Relaxed structures from a DFT study of the 90° Shockley partial in AlAs (F-43m)

They can include metastable forms and reference structures, such as a clean host or a free molecule. Learned potentials proposed many of the starting structures, and made any amorphous part.

A clean dipole's atoms and cell (144 Al and 144 As atoms), relaxed in r2SCAN:
288
Lattice="19.6476 -19.728 0.0028 22.0077 19.728 0.0068 0 0 8.0323" pbc="T T T"
As 21.872 -16.845 0.041
Al 17.23 -16.008 0.019
As 24.072 -13.553 0.019
As 17.12 -13.546 0.01
Al 19.448 -12.723 0.016
Al 26.362 -12.694 0.006
As 19.419 -10.259 0.014
As 26.337 -10.243 0.006
Al 21.743 -9.441 0.013
As 7.731 -6.971 0.001
As 21.782 -6.978 0.018
Al 24.101 -6.152 0.015
Al 10.053 -6.113 0.012
Al 17.16 -6.136 0.01
As 9.959 -3.657 0.029
As 17.294 -3.681 0.012
As 24.235 -3.687 0.029
Al 5.255 -2.853 0.027
Al 19.654 -2.859 0.022
Al 26.556 -2.856 0.026
As 20.026 -0.417 0.02
Al 22.343 0.433 0.029
As 9.069 2.887 0.002
As 22.639 2.885 0.016
As 29.685 2.872 0.042
Al 4.525 3.713 0.03
Al 24.966 3.725 0.018
Al 18.129 3.765 0.009
As 25.077 6.183 0.008
Al 22.807 10.292 0.006
As 22.763 12.752 0.011
Al 25.07 13.578 0.017
As 18.067 15.939 0.023
As 24.95 16.037 0.034
Al 20.322 16.838 0.025
As 4.875 -0.407 0.12
As 27.002 -0.408 0.113
As 39.702 -0.425 0.081
Al 2.539 0.427 0.092
Al 9.372 0.412 0.065
Al 29.383 0.432 0.138
Al 37.4 0.409 0.16
Al 15.421 0.623 0.274
Al 13.095 0.614 1.383
Al 34.037 0.465 1.565
Al 34.382 -6.295 1.937
As 34.348 -3.853 1.853
As 13.703 -3.565 1.873
As 33.384 2.845 1.873
As 12.409 2.939 1.939
As 18.392 -16.841 2.045
Al 20.715 -16.013 2.043
As 13.629 -13.554 2.005
As 20.603 -13.555 2.027
Al 15.956 -12.709 2.02
Al 22.919 -12.735 2.024
As 22.884 -10.276 2.02
As 29.778 -10.263 1.993
As 15.933 -10.238 2.014
Al 25.191 -9.452 2.018
Al 11.272 -9.388 2.012
Al 18.267 -9.422 2.024
As 32.082 -7.062 1.988
As 18.304 -6.957 2.032
As 25.216 -6.998 2.021
As 11.285 -6.895 2.018
Al 27.525 -6.209 2.012
Al 6.564 -6.126 2.018
Al 20.641 -6.145 2.029
Al 13.636 -6.049 1.957
As 27.6 -3.756 2.025
As 6.473 -3.662 2.037
As 20.775 -3.684 2.042
Al 29.907 -3.031 2.042
Al 36.565 -2.937 2.014
Al 16.147 -2.806 2.004
Al 23.113 -2.85 2.036
As 5.671 2.88 2.031
As 19.214 2.878 2.019
As 26.115 2.897 2.028
Al 21.516 3.713 2.031
Al 28.469 3.715 2.027
Al 35.715 3.71 1.994
Al 7.934 3.765 1.987
Al 14.675 3.8 1.983
As 7.86 6.214 1.994
As 14.736 6.235 2.008
As 21.621 6.174 2.016
As 28.572 6.178 2.012
Al 10.157 7.021 1.97
Al 17.043 6.993 1.997
Al 23.93 7.006 2.022
Al 30.914 6.996 1.974
As 17.052 9.437 1.974
As 23.963 9.468 2.016
As 30.951 9.475 2
Al 12.443 10.224 1.986
Al 19.35 10.249 2.005
Al 26.281 10.297 2.018
As 19.315 12.698 2.004
As 26.25 12.762 2.025
Al 21.596 13.56 2.02
As 21.471 16.022 2.039
Al 23.759 16.862 2.043
Al 8.799 -2.782 2.072
As 36.251 -0.471 2.126
As 1.392 -0.413 2.093
As 16.719 -0.412 2.087
As 23.441 -0.398 2.051
Al 6.09 0.434 2.093
Al 18.996 0.417 2.062
Al 25.773 0.45 2.054
Al 40.713 0.432 2.131
As 8.467 -0.334 2.207
As 30.323 -0.61 2.269
As 32.632 -0.617 3.251
As 13.235 -0.378 3.697
Al 33.142 -3.038 3.781
Al 12.644 -2.75 3.942
Al 32.062 3.64 3.895
As 15.886 12.65 3.939
As 21.882 -16.842 4.047
As 17.118 -13.554 4.032
As 24.07 -13.559 4.031
Al 19.447 -12.729 4.037
Al 26.369 -12.736 4.021
As 12.433 -10.263 4.018
As 19.421 -10.267 4.029
As 26.325 -10.283 4.022
Al 28.628 -9.489 4.009
Al 14.758 -9.388 4.015
Al 21.744 -9.446 4.03
As 21.785 -6.985 4.032
As 28.625 -7.048 4.02
As 7.793 -6.909 4.02
As 14.78 -6.899 4
Al 30.94 -6.334 4.016
Al 24.1 -6.154 4.031
Al 17.14 -6.112 4.039
Al 10.126 -5.995 4.029
As 30.931 -3.912 4.038
As 24.229 -3.693 4.04
As 10.155 -3.48 4.05
Al 5.234 -2.862 4.038
Al 26.546 -2.869 4.041
Al 19.628 -2.843 4.048
As 15.766 2.872 3.978
As 22.653 2.885 4.042
As 29.654 2.851 4.012
As 36.89 2.87 4.039
As 9.005 3.021 4.021
Al 4.537 3.713 4.04
Al 18.063 3.694 4.014
Al 24.98 3.721 4.047
Al 11.307 3.79 3.968
As 32.088 6.122 3.958
As 11.298 6.236 3.972
As 18.163 6.154 4.006
As 25.091 6.185 4.03
Al 13.595 7.021 4.008
Al 20.465 6.98 4.021
Al 27.419 7.014 4.026
Al 34.431 6.975 4.018
As 20.494 9.438 4.014
As 13.589 9.459 4.004
As 27.463 9.486 4.025
Al 15.903 10.213 3.981
Al 22.794 10.278 4.021
Al 29.794 10.333 4.013
As 22.754 12.738 4.025
Al 18.16 13.505 4
Al 25.06 13.568 4.031
As 18.073 15.963 4.002
As 24.936 16.026 4.045
Al 17.226 -16.015 4.054
As 17.245 -3.646 4.055
As 4.883 -0.411 4.053
As 20.023 -0.401 4.118
As 26.844 -0.412 4.07
Al 2.564 0.432 4.06
Al 15.533 0.4 4.058
Al 22.363 0.431 4.093
Al 29.144 0.427 4.145
Al 20.318 16.859 4.051
As 39.552 -0.415 4.156
Al 37.176 0.428 4.171
Al 9.484 0.621 4.3
Al 11.808 0.61 5.406
Al 32.517 0.422 5.576
As 34.329 -3.864 5.785
Al 34.371 -6.302 5.924
As 33.204 2.793 5.892
As 13.58 -13.632 6.028
As 20.616 -13.549 6.044
Al 15.919 -12.749 6.031
Al 22.928 -12.729 6.041
As 15.917 -10.268 6.019
As 22.892 -10.268 6.038
As 29.776 -10.278 6.014
Al 11.27 -9.387 6.019
Al 18.256 -9.443 6.034
Al 25.198 -9.44 6.029
As 32.08 -7.08 6.025
As 18.305 -6.978 6.032
As 25.228 -6.981 6.037
As 11.282 -6.897 6.033
Al 20.641 -6.156 6.039
Al 27.537 -6.176 6.03
Al 6.551 -6.142 6.023
Al 13.631 -6.048 6.026
As 6.447 -3.688 6.035
As 20.782 -3.696 6.043
As 27.635 -3.712 6.046
As 13.69 -3.561 6.036
Al 36.587 -3.04 6.034
Al 29.941 -2.925 6.03
Al 8.762 -2.797 6.043
As 12.421 2.945 5.955
As 19.183 2.874 6.031
Al 35.635 3.6 6.024
Al 14.709 3.734 5.994
Al 21.497 3.704 6.038
Al 28.505 3.696 6.043
As 7.852 6.207 6.041
As 14.731 6.189 6.004
As 21.612 6.165 6.029
As 28.584 6.164 6.032
Al 10.154 7.006 5.993
Al 17.034 6.978 6.012
Al 23.921 7.003 6.031
Al 30.928 6.977 5.989
As 17.049 9.427 5.994
As 23.957 9.465 6.029
As 30.955 9.462 6.014
Al 12.439 10.214 6.02
Al 19.344 10.256 6.017
Al 26.273 10.292 6.03
As 19.307 12.713 6.016
As 26.239 12.753 6.037
Al 21.597 13.557 6.033
As 21.48 16.019 6.048
As 18.42 -16.835 6.056
Al 20.735 -16.007 6.056
Al 23.12 -2.856 6.053
Al 16.105 -2.784 6.08
As 30.285 -0.464 6.106
As 1.46 -0.404 6.081
As 8.185 -0.4 6.133
As 23.507 -0.41 6.092
Al 5.909 0.42 6.103
Al 18.814 0.427 6.101
Al 25.84 0.439 6.124
Al 40.782 0.442 6.097
As 5.652 2.882 6.057
As 26.144 2.89 6.056
Al 7.927 3.759 6.055
Al 23.77 16.864 6.058
As 16.431 -0.338 6.208
As 36.211 -0.609 6.302
As 33.912 -0.603 7.311
As 11.664 -0.395 7.705
Al 33.358 -3.013 7.82
Al 32.076 3.647 7.947
As 12.431 -10.253 8.031
Al 28.648 -9.451 8.021
Al 14.767 -9.414 8.027
As 28.668 -6.995 8.031
As 14.809 -6.942 8.012
Al 30.977 -6.211 8.02
As 31.043 -3.742 8.029
Al 12.28 -2.775 7.952
As 36.912 2.843 8.035
As 15.845 3.022 8.029
Al 11.324 3.773 7.969
As 32.092 6.129 8.001
As 11.294 6.217 7.996
As 18.195 6.207 8.026
Al 13.601 6.987 8.015
Al 20.491 7.011 8.036
Al 27.405 7.001 8.035
Al 34.429 6.987 8.033
As 13.594 9.428 8.018
As 20.507 9.463 8.027
As 27.44 9.464 8.037
Al 15.896 10.222 7.994
Al 29.767 10.292 8.025
As 15.869 12.67 7.952
Al 18.159 13.489 8.033
